Relaxed surfaces of Y4Ni3Bi8 (P-42m)

Miller indices refer to the conventional cell with roughly a = 6.3 Å, c = 9.4 Å. A slab's termination, or an adsorbate's site, needn't be the most stable one. Unless it was free, the lattice is the bulk crystal's, which may come from another functional.

A (001) slab (16 Bi, 6 Ni and 8 Y atoms), relaxed in r2SCAN+rVV10 with the first 13 atoms held:
30
Lattice="6.3325 0 0 0 6.3325 0 0 0 31.4966" pbc="T T F"
Y 1.615 1.615 11.937
Y 4.718 4.718 11.937
Bi 0 0 14.478
Bi 3.166 0 14.478
Bi 0 3.166 14.478
Bi 3.166 3.166 14.478
Y 4.718 1.615 17.019
Y 1.615 4.718 17.019
Bi 1.535 1.535 17.86
Bi 4.798 4.798 17.86
Ni 3.166 0 19.162
Ni 0 3.166 19.162
Ni 3.166 3.166 19.162
Y 4.753 1.579 8.07
Y 1.579 4.753 8.07
Bi 1.586 1.586 8.277
Bi 4.747 4.747 8.277
Ni 3.166 0 9.791
Ni 0 3.166 9.791
Ni 3.166 3.166 9.889
Bi 4.793 1.539 11.24
Bi 1.539 4.793 11.24
Bi 4.798 1.534 20.482
Bi 1.534 4.798 20.482
Y 1.61 1.61 21.307
Y 4.723 4.723 21.307
Bi 0 0 23.861
Bi 3.166 0 23.859
Bi 0 3.166 23.859
Bi 3.166 3.166 23.877

A (111) slab (24 Bi, 9 Ni and 12 Y atoms), relaxed in r2SCAN+rVV10 with the first 15 atoms held:
45
Lattice="8.9556 0 0 4.4778 10.3838 0 0 0 26.585" pbc="T T F"
Bi 4.478 4.411 11.69
Bi 8.956 4.352 11.814
Bi 4.478 0.365 12.313
Bi 8.956 0.365 12.313
Ni 6.717 5.556 12.313
Ni 11.194 5.556 12.313
Y 8.956 7.51 13.197
Y 4.478 7.471 13.278
Y 2.284 2.657 13.409
Y 6.672 2.657 13.409
Ni 4.478 4.591 14.333
Bi 6.717 9.783 14.333
Bi 11.194 9.783 14.333
Bi 6.785 5.766 14.895
Bi 11.126 5.766 14.895
Bi 8.956 6.492 7.449
Bi 4.478 6.535 7.721
Bi 4.478 2.131 8.038
Bi 8.956 2.168 8.055
Ni 6.774 7.234 8.518
Ni 11.137 7.234 8.518
Y 8.956 9.289 9.284
Y 4.478 9.355 9.315
Y 2.19 4.581 9.419
Y 6.765 4.581 9.419
Bi 2.248 1.381 10.039
Bi 6.708 1.381 10.039
Ni 8.956 6.55 10.165
Bi 6.664 7.733 10.969
Bi 11.247 7.733 10.969
Bi 8.956 2.445 15.534
Bi 4.478 2.456 15.875
Ni 2.17 3.625 16.376
Ni 6.785 3.625 16.376
Bi 4.478 8.707 16.572
Bi 8.956 8.832 16.63
Y 2.104 0.798 17.321
Y 6.851 0.798 17.321
Y 4.478 5.513 17.251
Y 8.956 5.627 17.264
Ni 8.956 3.051 17.999
Bi 6.709 8.016 18.594
Bi 11.202 8.016 18.594
Bi 2.293 3.566 18.977
Bi 6.663 3.566 18.977

A (001) slab (32 Bi, 12 Ni and 16 Y atoms), relaxed in r2SCAN+rVV10:
60
Lattice="6.3325 0 0 0 12.6651 0 0 0 34.0375" pbc="T T F"
Bi 0.089 9.822 7.653
Bi 3.035 12.278 7.68
Bi 6.173 0.144 7.824
Bi 3.287 9.273 7.769
Y 1.583 1.49 10.337
Y 1.5 8.047 10.307
Y 4.714 11.089 10.269
Y 4.67 4.674 10.436
Bi 1.499 4.779 10.457
Bi 4.664 7.832 10.856
Bi 4.701 1.624 11.018
Bi 1.478 11.079 11.163
Ni 0.179 3.215 12.203
Ni 3.07 6.151 12.156
Ni 2.864 3.371 12.324
Ni 6.086 9.42 12.333
Ni 3.324 9.597 12.341
Ni 3.176 12.611 12.375
Bi 1.563 7.929 13.545
Bi 4.785 4.765 13.605
Bi 1.536 1.514 13.679
Bi 4.86 11.186 13.749
Y 4.71 1.664 14.422
Y 1.582 4.776 14.364
Y 4.684 7.917 14.417
Y 1.65 11.022 14.519
Bi 3.137 3.164 16.987
Bi 6.318 3.186 16.975
Bi 3.139 6.341 16.984
Bi 6.306 6.362 16.963
Bi 0.026 0.029 17.074
Bi 3.194 0.008 17.053
Bi 0.015 9.519 17.062
Bi 3.195 9.497 17.051
Y 4.683 4.689 19.518
Y 1.648 1.584 19.62
Y 1.623 7.996 19.615
Y 4.75 11.109 19.673
Bi 1.472 4.854 20.288
Bi 4.796 7.846 20.359
Bi 1.548 11.098 20.433
Bi 4.77 1.597 20.492
Ni 0.247 3.088 21.704
Ni 3.009 3.264 21.697
Ni 3.157 6.279 21.662
Ni 3.469 9.704 21.713
Ni 6.154 9.547 21.835
Ni 3.263 12.483 21.881
Bi 4.855 4.747 22.875
Bi 1.632 7.956 23.02
Bi 1.669 1.499 23.181
Y 1.662 11.007 23.602
Bi 4.833 11.111 23.58
Y 4.833 1.714 23.731
Y 4.749 7.823 23.7
Y 1.619 4.756 23.769
Bi 0.16 6.477 26.214
Bi 3.046 2.941 26.268
Bi 6.244 3.49 26.384
Bi 3.298 5.946 26.358

A (100) slab (32 Bi, 12 Ni and 16 Y atoms), relaxed in r2SCAN+rVV10 with the first 22 atoms held:
60
Lattice="6.3325 0 0 0 18.7375 0 0 0 27.9651" pbc="T T F"
Bi 1.535 1.302 12.448
Y 4.718 2.143 12.368
Y 1.615 7.225 12.368
Bi 4.798 8.067 12.448
Bi 1.535 10.671 12.448
Y 4.718 11.512 12.368
Y 1.615 16.594 12.368
Bi 4.798 17.436 12.448
Ni 3.166 0 13.983
Bi 0 4.684 13.983
Bi 3.166 4.684 13.983
Ni 3.166 9.369 13.983
Bi 0 14.053 13.983
Bi 3.166 14.053 13.983
Bi 4.798 1.302 15.517
Bi 1.535 8.067 15.517
Bi 4.798 10.671 15.517
Bi 1.535 17.436 15.517
Y 1.615 2.143 15.597
Y 4.718 7.225 15.597
Y 1.615 11.512 15.597
Y 4.718 16.594 15.597
Bi 3.264 4.615 7.624
Bi 0.097 4.88 7.66
Ni 3.086 18.631 8.475
Bi 1.016 17.367 8.73
Bi 5.079 1.241 9.041
Bi 1.602 8.025 8.97
Bi 4.744 10.521 9.237
Y 1.716 2.157 9.309
Y 4.732 7.174 9.391
Y 1.561 11.349 9.45
Y 4.485 16.599 9.506
Bi 3.044 13.986 10.541
Bi 6.263 13.999 10.655
Bi 0.064 4.645 10.75
Bi 3.226 4.656 10.763
Ni 0.174 9.247 10.783
Ni 3.018 9.297 10.831
Ni 0.188 18.599 10.868
Ni 3.092 18.724 10.857
Ni 6.144 9.231 17.097
Ni 3.241 9.355 17.108
Ni 3.315 18.666 17.135
Bi 3.107 14.025 17.202
Bi 6.269 14.014 17.215
Ni 6.159 18.616 17.182
Bi 0.07 4.63 17.31
Bi 3.288 4.617 17.424
Y 4.771 1.981 18.515
Y 1.847 7.23 18.459
Y 1.601 16.542 18.574
Bi 1.588 1.152 18.728
Y 4.617 11.525 18.656
Bi 1.254 10.609 18.924
Bi 4.731 17.393 18.995
Bi 5.317 7.998 19.235
Ni 3.247 9.263 19.49
Bi 3.069 13.984 20.341
Bi 6.236 14.249 20.305

A (101) slab (16 Bi, 6 Ni and 8 Y atoms), relaxed in r2SCAN+rVV10 with the first 8 atoms held:
30
Lattice="6.3325 0 0 0 11.3082 0 0 0 25.6554" pbc="T T F"
Bi 1.535 6.154 12.217
Y 4.718 6.896 12.621
Ni 3.166 4.216 12.759
Bi 0 9.87 12.759
Bi 3.166 9.87 12.759
Y 4.718 1.536 12.896
Bi 1.535 2.278 13.301
Bi 4.798 4.435 14.759
Y 4.741 5.504 8.05
Bi 1.594 5.715 8.231
Bi 4.764 8.199 9.505
Bi 3.102 0.402 9.872
Bi 0.081 0.156 10.067
Y 1.654 8.521 10.135
Ni 3.401 5.945 10.297
Ni 6.106 6.011 10.253
Y 1.609 3.329 10.371
Bi 4.81 3.783 10.754
Ni 3.033 2.565 15.375
Y 1.557 5.158 15.403
Bi 3.129 8.166 15.442
Y 1.717 11.192 15.411
Ni 0.273 2.624 15.505
Bi 6.268 8.166 15.635
Bi 5.002 0.51 15.994
Ni 3.085 1.252 17.38
Y 4.491 3.496 17.664
Bi 1.11 2.562 18.03
Bi 5.812 6.488 18.144
Bi 2.241 5.478 18.544
